Relaxed structures: Pmn21 Cu2CdSiS4(010) on R-3m Sb2Te2Se(0001)

2 cells of Cu2CdSiS4(010) on 6 of Sb2Te2Se(0001), with [100] along [10-10]; the film is strained by +1.2% and −4.0% in the plane and +1.9% along its normal. The learned potential PET-MAD placed the film on the substrate, for up to three pairs of terminations. DFT then relaxed up to 6 Å on each side of the interface, with the rest of the substrate held and the rest of the film rigid, and the same atoms of each slab alone.

The interface (16 Cd, 32 Cu, 64 S, 36 Sb, 18 Se, 16 Si and 36 Te atoms), relaxed in r2SCAN+rVV10:
218
Lattice="0 7.273 0 -12.5972 0 0 0 0 69.12" pbc="T T F"
Te -10.493 3.635 7.297
Te -6.294 3.635 7.297
Te -2.095 3.635 7.297
Te -12.592 7.272 7.297
Te -8.393 7.272 7.297
Te -4.194 7.272 7.297
Sb -10.494 1.214 9.021
Sb -6.295 1.214 9.021
Sb -2.096 1.214 9.021
Sb -12.594 4.85 9.021
Sb -8.395 4.85 9.021
Sb -4.195 4.85 9.021
Se -12.591 2.427 10.817
Se -8.392 2.427 10.817
Se -4.193 2.427 10.817
Se -10.492 6.063 10.817
Se -6.293 6.063 10.817
Se -2.094 6.063 10.817
Sb -8.398 0 12.611
Sb -4.199 0 12.611
Sb 0 0 12.611
Sb -10.498 3.636 12.611
Sb -6.299 3.636 12.611
Sb -2.099 3.636 12.611
Te -10.498 1.212 14.345
Te -6.299 1.212 14.345
Te -2.099 1.212 14.345
Te -8.398 4.849 14.345
Te -4.199 4.849 14.345
Te 0 4.849 14.345
Te -8.398 2.424 17.454
Te -4.199 2.424 17.454
Te 0 2.424 17.454
Te -10.498 6.061 17.454
Te -6.299 6.061 17.454
Te -2.099 6.061 17.454
Sb -8.398 0 19.189
Sb -4.199 0 19.189
Sb 0 0 19.189
Sb -10.498 3.636 19.189
Sb -6.299 3.636 19.189
Sb -2.099 3.636 19.189
Se -10.498 1.212 20.97
Se -6.299 1.212 20.97
Se -2.099 1.212 20.97
Se -8.398 4.849 20.97
Se -4.199 4.849 20.97
Se 0 4.849 20.97
Sb -8.398 2.424 22.752
Sb -4.199 2.424 22.752
Sb 0 2.424 22.752
Sb -10.498 6.061 22.752
Sb -6.299 6.061 22.752
Sb -2.099 6.061 22.752
Te -8.398 0 24.486
Te -4.199 0 24.486
Te 0 0 24.486
Te -10.498 3.636 24.486
Te -6.299 3.636 24.486
Te -2.099 3.636 24.486
Te -10.498 1.212 27.595
Te -6.299 1.212 27.595
Te -2.099 1.212 27.595
Te -8.398 4.849 27.595
Te -4.199 4.849 27.595
Te 0 4.849 27.595
Sb -8.398 2.424 29.329
Sb -4.199 2.424 29.329
Sb 0 2.424 29.329
Sb -10.498 6.061 29.329
Sb -6.299 6.061 29.329
Sb -2.099 6.061 29.329
Se -12.59 0.013 31.116
Se -10.507 3.626 31.109
Se -6.298 3.643 31.099
Se -2.096 3.626 31.11
Se -8.391 7.263 31.137
Se -4.22 7.268 31.13
Sb -10.494 1.199 32.916
Sb -6.304 1.208 32.931
Sb -2.112 1.205 32.908
Sb -8.41 4.837 32.889
Sb -4.195 4.835 32.894
Sb -0.005 4.85 32.902
Te -0.013 2.422 34.592
Te -10.492 6.042 34.627
Te -6.306 6.049 34.563
Te -2.108 6.048 34.636
Te -8.415 2.414 34.696
Te -4.182 2.412 34.669
S -12.541 0.454 37.606
S -12.541 4.384 37.61
S -6.244 4.357 37.646
S -6.244 0.483 37.65
Cu -8.353 0.569 38.27
Cu -2.045 0.558 38.265
Cu -8.352 4.262 38.267
Cu -2.046 4.279 38.267
S -9.638 6.053 38.394
S -3.353 6.056 38.381
Si -11.795 6.056 38.669
Si -5.506 6.056 38.674
Cd -11.787 2.418 38.963
Cd -5.461 2.421 39.023
S -9.246 2.417 39.118
S -2.925 2.418 39.108
Cd -8.557 6.055 40.75
Cd -2.26 6.056 40.739
S -12.314 6.056 40.763
S -6.015 6.054 40.771
Si -8.617 2.418 41.172
Si -2.304 2.418 41.164
S -6.489 2.418 41.32
S -0.174 2.419 41.289
Cu -11.683 0.559 42.053
Cu -5.379 0.558 42.053
Cu -11.685 4.279 42.054
Cu -5.381 4.277 42.055
S -9.416 0.72 42.175
S -3.11 0.722 42.168
S -9.418 4.117 42.173
S -3.112 4.115 42.166
S -12.563 0.44 44.182
S -6.264 0.44 44.182
S -12.566 4.398 44.184
S -6.267 4.398 44.184
Cu -8.539 0.629 44.301
Cu -2.24 0.629 44.301
Cu -8.545 4.202 44.297
Cu -2.247 4.202 44.297
S -9.612 6.054 45.095
S -3.314 6.054 45.095
Si -11.745 6.055 45.245
Si -5.447 6.055 45.245
Cd -11.722 2.419 45.506
Cd -5.423 2.419 45.506
S -9.183 2.417 45.585
S -2.885 2.417 45.585
S -12.331 6.055 47.306
S -6.032 6.055 47.306
Cd -8.57 6.057 47.389
Cd -2.271 6.057 47.389
Si -8.599 2.42 47.645
Si -2.3 2.42 47.645
S -6.466 2.418 47.8
S -0.168 2.418 47.8
Cu -11.689 0.567 48.595
Cu -5.391 0.567 48.595
Cu -11.691 4.269 48.594
Cu -5.392 4.269 48.594
S -9.414 0.762 48.711
S -3.115 0.762 48.711
S -9.416 4.078 48.708
S -3.118 4.078 48.708
S -12.563 0.44 50.722
S -6.264 0.44 50.722
S -12.566 4.398 50.724
S -6.267 4.398 50.724
Cu -8.539 0.629 50.841
Cu -2.24 0.629 50.841
Cu -8.545 4.202 50.836
Cu -2.247 4.202 50.836
S -9.612 6.054 51.635
S -3.314 6.054 51.635
Si -11.745 6.055 51.785
Si -5.447 6.055 51.785
Cd -11.722 2.419 52.045
Cd -5.423 2.419 52.045
S -9.183 2.417 52.125
S -2.885 2.417 52.125
S -12.331 6.055 53.845
S -6.032 6.055 53.845
Cd -8.57 6.057 53.929
Cd -2.271 6.057 53.929
Si -8.599 2.42 54.185
Si -2.3 2.42 54.185
S -6.466 2.418 54.34
S -0.168 2.418 54.34
Cu -11.689 0.567 55.135
Cu -5.391 0.567 55.135
Cu -11.691 4.269 55.134
Cu -5.392 4.269 55.134
S -9.416 4.078 55.248
S -3.118 4.078 55.248
S -9.414 0.762 55.251
S -3.115 0.762 55.251
S -12.569 0.492 57.247
S -6.271 0.492 57.247
S -12.573 4.359 57.247
S -6.274 4.359 57.247
Cu -8.542 0.663 57.389
Cu -2.243 0.663 57.389
Cu -8.546 4.176 57.382
Cu -2.248 4.176 57.382
S -9.633 6.057 58.105
S -3.334 6.057 58.105
Si -11.765 6.061 58.238
Si -5.467 6.061 58.238
Cd -11.715 2.426 58.689
S -9.162 2.422 58.698
Cd -5.416 2.426 58.689
S -2.864 2.422 58.698
S -12.406 6.059 60.278
S -6.107 6.059 60.278
Cd -8.676 6.067 60.446
Cd -2.378 6.067 60.446
Si -8.639 2.426 60.805
Si -2.341 2.426 60.805
Cu -11.466 0.635 61.066
Cu -5.167 0.635 61.066
S -6.493 2.423 61.087
S -0.194 2.423 61.087
Cu -11.469 4.21 61.064
Cu -5.17 4.21 61.064
S -9.409 0.75 61.842
S -3.111 0.75 61.842
S -9.41 4.106 61.836
S -3.111 4.106 61.836

The strained slab of Pmn21 Cu2CdSiS4(010) alone (16 Cd, 32 Cu, 64 S and 16 Si atoms), relaxed in r2SCAN+rVV10:
128
Lattice="0 7.273 0 -12.5972 0 0 0 0 38.4" pbc="T T F"
S -12.563 0.466 7.08
S -6.265 0.466 7.08
S -12.563 4.371 7.078
S -6.265 4.371 7.078
Cu -8.341 0.555 7.823
Cu -2.042 0.555 7.824
Cu -8.341 4.278 7.823
Cu -2.042 4.278 7.823
S -9.654 6.053 7.85
S -3.356 6.053 7.849
Si -11.812 6.055 8.123
Si -5.514 6.054 8.123
Cd -11.807 2.419 8.463
Cd -5.508 2.419 8.462
S -9.256 2.417 8.615
S -2.958 2.417 8.615
S -12.322 6.053 10.226
Cd -8.571 6.054 10.231
S -6.024 6.053 10.226
Cd -2.272 6.054 10.23
Si -8.623 2.417 10.665
Si -2.325 2.417 10.665
S -6.491 2.416 10.787
S -0.193 2.416 10.787
Cu -11.695 0.549 11.534
Cu -5.396 0.549 11.534
Cu -11.697 4.284 11.535
Cu -5.399 4.284 11.535
S -9.425 0.717 11.662
S -3.127 0.717 11.662
S -9.427 4.117 11.659
S -3.128 4.118 11.659
S -12.572 0.437 13.666
S -6.273 0.437 13.666
S -12.574 4.394 13.668
S -6.276 4.394 13.668
Cu -8.547 0.626 13.786
Cu -2.249 0.626 13.786
Cu -8.554 4.199 13.781
Cu -2.255 4.199 13.781
S -9.621 6.051 14.579
S -3.322 6.051 14.579
Si -11.754 6.051 14.73
Si -5.455 6.051 14.73
Cd -11.731 2.415 14.99
Cd -5.432 2.415 14.99
S -9.192 2.413 15.069
S -2.893 2.413 15.069
S -12.339 6.052 16.79
S -6.041 6.052 16.79
Cd -8.578 6.053 16.874
Cd -2.28 6.053 16.874
Si -8.607 2.416 17.13
Si -2.309 2.416 17.13
S -6.475 2.415 17.284
S -0.176 2.415 17.284
Cu -11.698 0.564 18.08
Cu -5.399 0.564 18.08
Cu -11.699 4.266 18.079
Cu -5.401 4.266 18.079
S -9.422 0.758 18.195
S -3.124 0.758 18.195
S -9.425 4.074 18.192
S -3.126 4.074 18.192
S -12.572 0.437 20.206
S -6.273 0.437 20.206
S -12.574 4.394 20.208
S -6.276 4.394 20.208
Cu -8.547 0.626 20.325
Cu -2.249 0.626 20.325
Cu -8.554 4.199 20.321
Cu -2.255 4.199 20.321
S -9.621 6.051 21.119
S -3.322 6.051 21.119
Si -11.754 6.051 21.27
Si -5.455 6.051 21.27
Cd -11.731 2.415 21.53
Cd -5.432 2.415 21.53
S -9.192 2.413 21.609
S -2.893 2.413 21.609
S -12.339 6.052 23.33
S -6.041 6.052 23.33
Cd -8.578 6.053 23.413
Cd -2.28 6.053 23.413
Si -8.607 2.416 23.669
Si -2.309 2.416 23.669
S -6.475 2.415 23.824
S -0.176 2.415 23.824
Cu -11.698 0.564 24.619
Cu -5.399 0.564 24.619
Cu -11.699 4.266 24.618
Cu -5.401 4.266 24.618
S -9.422 0.758 24.735
S -3.124 0.758 24.735
S -9.425 4.074 24.732
S -3.126 4.074 24.732
S -12.578 0.488 26.731
S -6.279 0.488 26.731
S -12.581 4.355 26.731
S -6.283 4.355 26.731
Cu -8.55 0.659 26.873
Cu -2.252 0.659 26.873
Cu -8.555 4.172 26.866
Cu -2.256 4.172 26.866
S -9.641 6.053 27.59
S -3.342 6.053 27.59
Si -11.774 6.057 27.722
Si -5.475 6.057 27.722
Cd -11.723 2.422 28.173
S -9.171 2.418 28.183
Cd -5.425 2.422 28.173
S -2.872 2.418 28.183
S -12.414 6.055 29.762
S -6.115 6.055 29.762
Cd -8.685 6.064 29.93
Cd -2.386 6.064 29.93
Si -8.648 2.423 30.29
Si -2.349 2.423 30.29
Cu -11.477 4.206 30.548
Cu -5.179 4.206 30.548
Cu -11.475 0.631 30.551
Cu -5.176 0.631 30.551
S -6.502 2.419 30.572
S -0.203 2.419 30.572
S -9.418 0.746 31.327
S -3.12 0.746 31.327
S -9.418 4.102 31.32
S -3.12 4.102 31.32
